Relaxed surfaces of ZnAl12 (R-3)

Miller indices refer to the conventional cell with roughly a = 10.2 Å, c = 6.9 Å. A slab's termination, or an adsorbate's site, needn't be the most stable one. Unless it was free, the lattice is the bulk crystal's, which may come from another functional.

A (13-41) slab with F added as an adsorbate (48 Al, 1 F and 4 Zn atoms), relaxed in r2SCAN with the first 26 atoms held:
53
Lattice="7.4571 0 0 2.6437 11.9964 0 0 0 20.8503" pbc="T T F"
Al 3.192 0.624 5.713
Al 0.514 1.546 5.703
Al 5.311 2.469 5.716
Al 2.658 3.38 5.716
Al 7.441 4.316 5.695
Al 4.791 5.244 5.717
Al 2.104 6.151 5.707
Zn 6.906 7.071 5.737
Al 4.245 7.991 5.712
Al 9.029 8.908 5.709
Al 6.37 9.831 5.707
Al 3.705 10.765 5.7
Al 8.494 11.683 5.7
Al 1.604 0.309 8.025
Al 6.387 1.229 8.032
Al 1.068 3.077 8.015
Al 5.852 3.99 8.027
Al 3.191 4.916 8.029
Al 7.978 5.844 8.028
Al 5.324 6.761 8.042
Al 2.654 7.682 8.034
Al 7.437 8.603 8.038
Al 4.777 9.529 8.036
Al 9.57 10.453 8.025
Al 6.906 11.378 8.028
Zn 3.731 2.147 8.055
Al 6.364 5.55 10.248
Al 4.825 0.919 10.276
Al 2.136 1.843 10.339
Al 6.958 2.764 10.308
Al 4.265 3.684 10.279
Al 1.576 4.583 10.316
Al 3.698 6.444 10.293
Al 8.504 7.378 10.295
Al 5.827 8.295 10.294
Zn 3.181 9.202 10.264
Al 7.991 10.132 10.276
Al 5.321 11.051 10.27
Al 2.66 11.974 10.281
Al 3.283 0.53 12.53
Zn 7.27 4.475 12.478
Al 5.362 2.448 12.597
Al 4.729 5.248 12.597
Al 2.056 6.109 12.601
Al 6.88 7.105 12.618
Al 4.215 7.991 12.592
Al 9.05 8.892 12.59
Al 6.389 9.81 12.599
Al 3.737 10.741 12.6
Al 8.549 11.654 12.591
Al 0.543 1.459 12.663
Al 2.736 3.364 12.659
F 1.427 2.66 13.819

A (13-41) slab with F added as an adsorbate (48 Al, 1 F and 4 Zn atoms), relaxed in r2SCAN with the first 26 atoms held:
53
Lattice="7.4571 0 0 2.6437 11.9964 0 0 0 20.8503" pbc="T T F"
Al 3.192 0.624 5.713
Al 0.514 1.546 5.703
Al 5.311 2.469 5.716
Al 2.658 3.38 5.716
Al 7.441 4.316 5.695
Al 4.791 5.244 5.717
Al 2.104 6.151 5.707
Zn 6.906 7.071 5.737
Al 4.245 7.991 5.712
Al 9.029 8.908 5.709
Al 6.37 9.831 5.707
Al 3.705 10.765 5.7
Al 8.494 11.683 5.7
Al 1.604 0.309 8.025
Al 6.387 1.229 8.032
Al 1.068 3.077 8.015
Al 5.852 3.99 8.027
Al 3.191 4.916 8.029
Al 7.978 5.844 8.028
Al 5.324 6.761 8.042
Al 2.654 7.682 8.034
Al 7.437 8.603 8.038
Al 4.777 9.529 8.036
Al 9.57 10.453 8.025
Al 6.906 11.378 8.028
Zn 3.731 2.147 8.055
Al 4.792 0.915 10.273
Al 2.138 1.869 10.302
Al 6.928 2.771 10.262
Al 4.224 3.679 10.303
Al 1.607 4.583 10.308
Al 6.394 5.518 10.283
Al 3.724 6.452 10.28
Al 8.515 7.379 10.289
Al 5.849 8.301 10.297
Zn 3.187 9.228 10.257
Al 7.986 10.142 10.281
Al 5.309 11.065 10.284
Al 2.654 11.985 10.274
Zn 7.465 4.287 12.534
Al 3.199 0.602 12.579
Al 0.513 1.531 12.561
Al 5.32 2.444 12.559
Al 4.803 5.223 12.564
Al 2.12 6.146 12.567
Al 6.91 7.059 12.61
Al 4.245 7.998 12.58
Al 9.052 8.894 12.589
Al 6.386 9.832 12.607
Al 3.705 10.742 12.586
Al 8.513 11.676 12.582
Al 2.658 3.373 13.018
F 2.59 3.404 14.699

A (13-41) slab (48 Al and 4 Zn atoms), relaxed in r2SCAN with the first 26 atoms held:
52
Lattice="7.4571 0 0 2.6437 11.9964 0 0 0 20.8503" pbc="T T F"
Al 3.192 0.624 5.713
Al 0.514 1.546 5.703
Al 5.311 2.469 5.716
Al 2.658 3.38 5.716
Al 7.441 4.316 5.695
Al 4.791 5.244 5.717
Al 2.104 6.151 5.707
Zn 6.906 7.071 5.737
Al 4.245 7.991 5.712
Al 9.029 8.908 5.709
Al 6.37 9.831 5.707
Al 3.705 10.765 5.7
Al 8.494 11.683 5.7
Al 1.604 0.309 8.025
Al 6.387 1.229 8.032
Al 1.068 3.077 8.015
Al 5.852 3.99 8.027
Al 3.191 4.916 8.029
Al 7.978 5.844 8.028
Al 5.324 6.761 8.042
Al 2.654 7.682 8.034
Al 7.437 8.603 8.038
Al 4.777 9.529 8.036
Al 9.57 10.453 8.025
Al 6.906 11.378 8.028
Zn 3.731 2.147 8.055
Al 4.796 0.916 10.287
Al 2.132 1.838 10.277
Al 6.931 2.767 10.277
Al 4.259 3.684 10.285
Al 1.587 4.607 10.278
Al 6.392 5.522 10.289
Al 3.721 6.451 10.292
Al 8.513 7.382 10.291
Al 5.844 8.296 10.302
Zn 3.179 9.227 10.261
Al 7.98 10.146 10.285
Al 5.306 11.062 10.285
Al 2.648 11.988 10.283
Al 3.195 0.61 12.601
Al 0.529 1.536 12.598
Al 5.325 2.454 12.595
Al 2.659 3.372 12.592
Zn 7.455 4.289 12.579
Al 4.795 5.216 12.598
Al 2.109 6.126 12.591
Al 6.912 7.05 12.617
Al 4.237 7.99 12.591
Al 9.046 8.9 12.587
Al 6.38 9.825 12.607
Al 3.704 10.75 12.594
Al 8.506 11.685 12.597

A (0001) slab with F added as an adsorbate (48 Al, 1 F and 4 Zn atoms), relaxed in r2SCAN with the first 26 atoms held:
53
Lattice="10.1552 0 0 5.0776 8.7946 0 0 0 20.8575" pbc="T T F"
Al 7.434 0.671 5.73
Al 4.692 1.349 5.716
Al 1.942 2.021 5.73
Al 9.378 2.689 5.737
Al 6.641 3.389 5.716
Al 3.9 4.056 5.716
Al 11.319 4.74 5.744
Al 8.601 5.417 5.744
Al 5.857 6.103 5.73
Al 13.292 6.777 5.737
Al 10.546 7.432 5.744
Al 7.795 8.123 5.737
Zn 0 0 5.754
Al 1.555 0.45 8.044
Al 8.988 1.122 8.044
Al 6.251 1.806 8.033
Al 3.516 2.478 8.033
Al 10.936 3.162 8.048
Al 8.209 3.838 8.04
Al 5.465 4.51 8.033
Al 12.882 5.19 8.04
Al 7.426 6.538 8.048
Al 4.69 7.223 8.044
Al 12.104 7.89 8.048
Al 9.375 8.561 8.04
Zn 10.155 5.863 8.075
Al 10.548 1.614 10.241
Zn 5.089 2.917 10.231
Al 5.865 0.217 10.284
Al 3.127 0.888 10.273
Al 7.805 2.251 10.278
Al 2.351 3.601 10.254
Al 9.756 4.301 10.281
Al 7.027 4.95 10.276
Al 4.301 5.635 10.321
Al 11.703 6.309 10.28
Al 8.97 6.987 10.295
Al 6.226 7.661 10.311
Al 13.684 8.326 10.308
Zn 10.191 0.246 12.48
Al 3.917 3.945 12.505
Al 7.455 0.662 12.605
Al 4.687 1.31 12.582
Al 1.964 2.046 12.58
Al 9.372 2.766 12.597
Al 6.617 3.353 12.597
Al 11.347 4.746 12.61
Al 8.599 5.419 12.626
Al 10.526 7.428 12.619
Al 7.752 8.112 12.604
Al 5.894 6.029 12.656
Al 13.228 6.742 12.651
F 4.549 6.663 13.823

A (0001) slab with F added as an adsorbate (48 Al, 1 F and 4 Zn atoms), relaxed in r2SCAN with the first 26 atoms held:
53
Lattice="10.1552 0 0 5.0776 8.7946 0 0 0 20.8575" pbc="T T F"
Al 7.434 0.671 5.73
Al 4.692 1.349 5.716
Al 1.942 2.021 5.73
Al 9.378 2.689 5.737
Al 6.641 3.389 5.716
Al 3.9 4.056 5.716
Al 11.319 4.74 5.744
Al 8.601 5.417 5.744
Al 5.857 6.103 5.73
Al 13.292 6.777 5.737
Al 10.546 7.432 5.744
Al 7.795 8.123 5.737
Zn 0 0 5.754
Al 1.555 0.45 8.044
Al 8.988 1.122 8.044
Al 6.251 1.806 8.033
Al 3.516 2.478 8.033
Al 10.936 3.162 8.048
Al 8.209 3.838 8.04
Al 5.465 4.51 8.033
Al 12.882 5.19 8.04
Al 7.426 6.538 8.048
Al 4.69 7.223 8.044
Al 12.104 7.89 8.048
Al 9.375 8.561 8.04
Zn 10.155 5.863 8.075
Zn 5.066 2.944 10.236
Al 5.857 0.239 10.271
Al 3.124 0.91 10.266
Al 10.538 1.585 10.275
Al 7.8 2.256 10.267
Al 2.385 3.607 10.303
Al 9.77 4.287 10.275
Al 7.022 4.956 10.268
Al 4.291 5.596 10.298
Al 11.718 6.315 10.272
Al 8.983 6.99 10.273
Al 6.24 7.673 10.275
Al 13.68 8.339 10.274
Zn 10.157 0.025 12.594
Al 7.428 0.668 12.59
Al 4.66 1.399 12.558
Al 1.928 2.032 12.587
Al 9.351 2.701 12.594
Al 6.595 3.394 12.556
Al 11.322 4.764 12.583
Al 8.602 5.41 12.594
Al 5.853 6.103 12.584
Al 13.278 6.788 12.575
Al 10.52 7.471 12.595
Al 7.776 8.118 12.588
Al 3.894 4.074 13.153
F 3.846 4.113 14.832

A (0001) slab (48 Al and 4 Zn atoms), relaxed in r2SCAN with the first 26 atoms held:
52
Lattice="10.1552 0 0 5.0776 8.7946 0 0 0 20.8575" pbc="T T F"
Al 7.434 0.671 5.73
Al 4.692 1.349 5.716
Al 1.942 2.021 5.73
Al 9.378 2.689 5.737
Al 6.641 3.389 5.716
Al 3.9 4.056 5.716
Al 11.319 4.74 5.744
Al 8.601 5.417 5.744
Al 5.857 6.103 5.73
Al 13.292 6.777 5.737
Al 10.546 7.432 5.744
Al 7.795 8.123 5.737
Zn 0 0 5.754
Al 1.555 0.45 8.044
Al 8.988 1.122 8.044
Al 6.251 1.806 8.033
Al 3.516 2.478 8.033
Al 10.936 3.162 8.048
Al 8.209 3.838 8.04
Al 5.465 4.51 8.033
Al 12.882 5.19 8.04
Al 7.426 6.538 8.048
Al 4.69 7.223 8.044
Al 12.104 7.89 8.048
Al 9.375 8.561 8.04
Zn 10.155 5.863 8.075
Al 5.856 0.234 10.278
Al 3.132 0.907 10.275
Al 10.541 1.576 10.28
Al 7.804 2.259 10.275
Zn 5.077 2.932 10.253
Al 2.352 3.606 10.278
Al 9.767 4.289 10.282
Al 7.025 4.955 10.278
Al 4.297 5.629 10.275
Al 11.712 6.314 10.282
Al 8.986 6.987 10.282
Al 6.249 7.673 10.28
Al 13.675 8.341 10.28
Zn 0 0 12.608
Al 7.433 0.671 12.601
Al 4.686 1.366 12.6
Al 1.942 2.022 12.601
Al 9.382 2.69 12.602
Al 6.629 3.376 12.6
Al 3.917 4.053 12.6
Al 11.332 4.746 12.609
Al 8.599 5.403 12.609
Al 5.857 6.101 12.601
Al 13.29 6.78 12.602
Al 10.535 7.441 12.609
Al 7.794 8.119 12.602
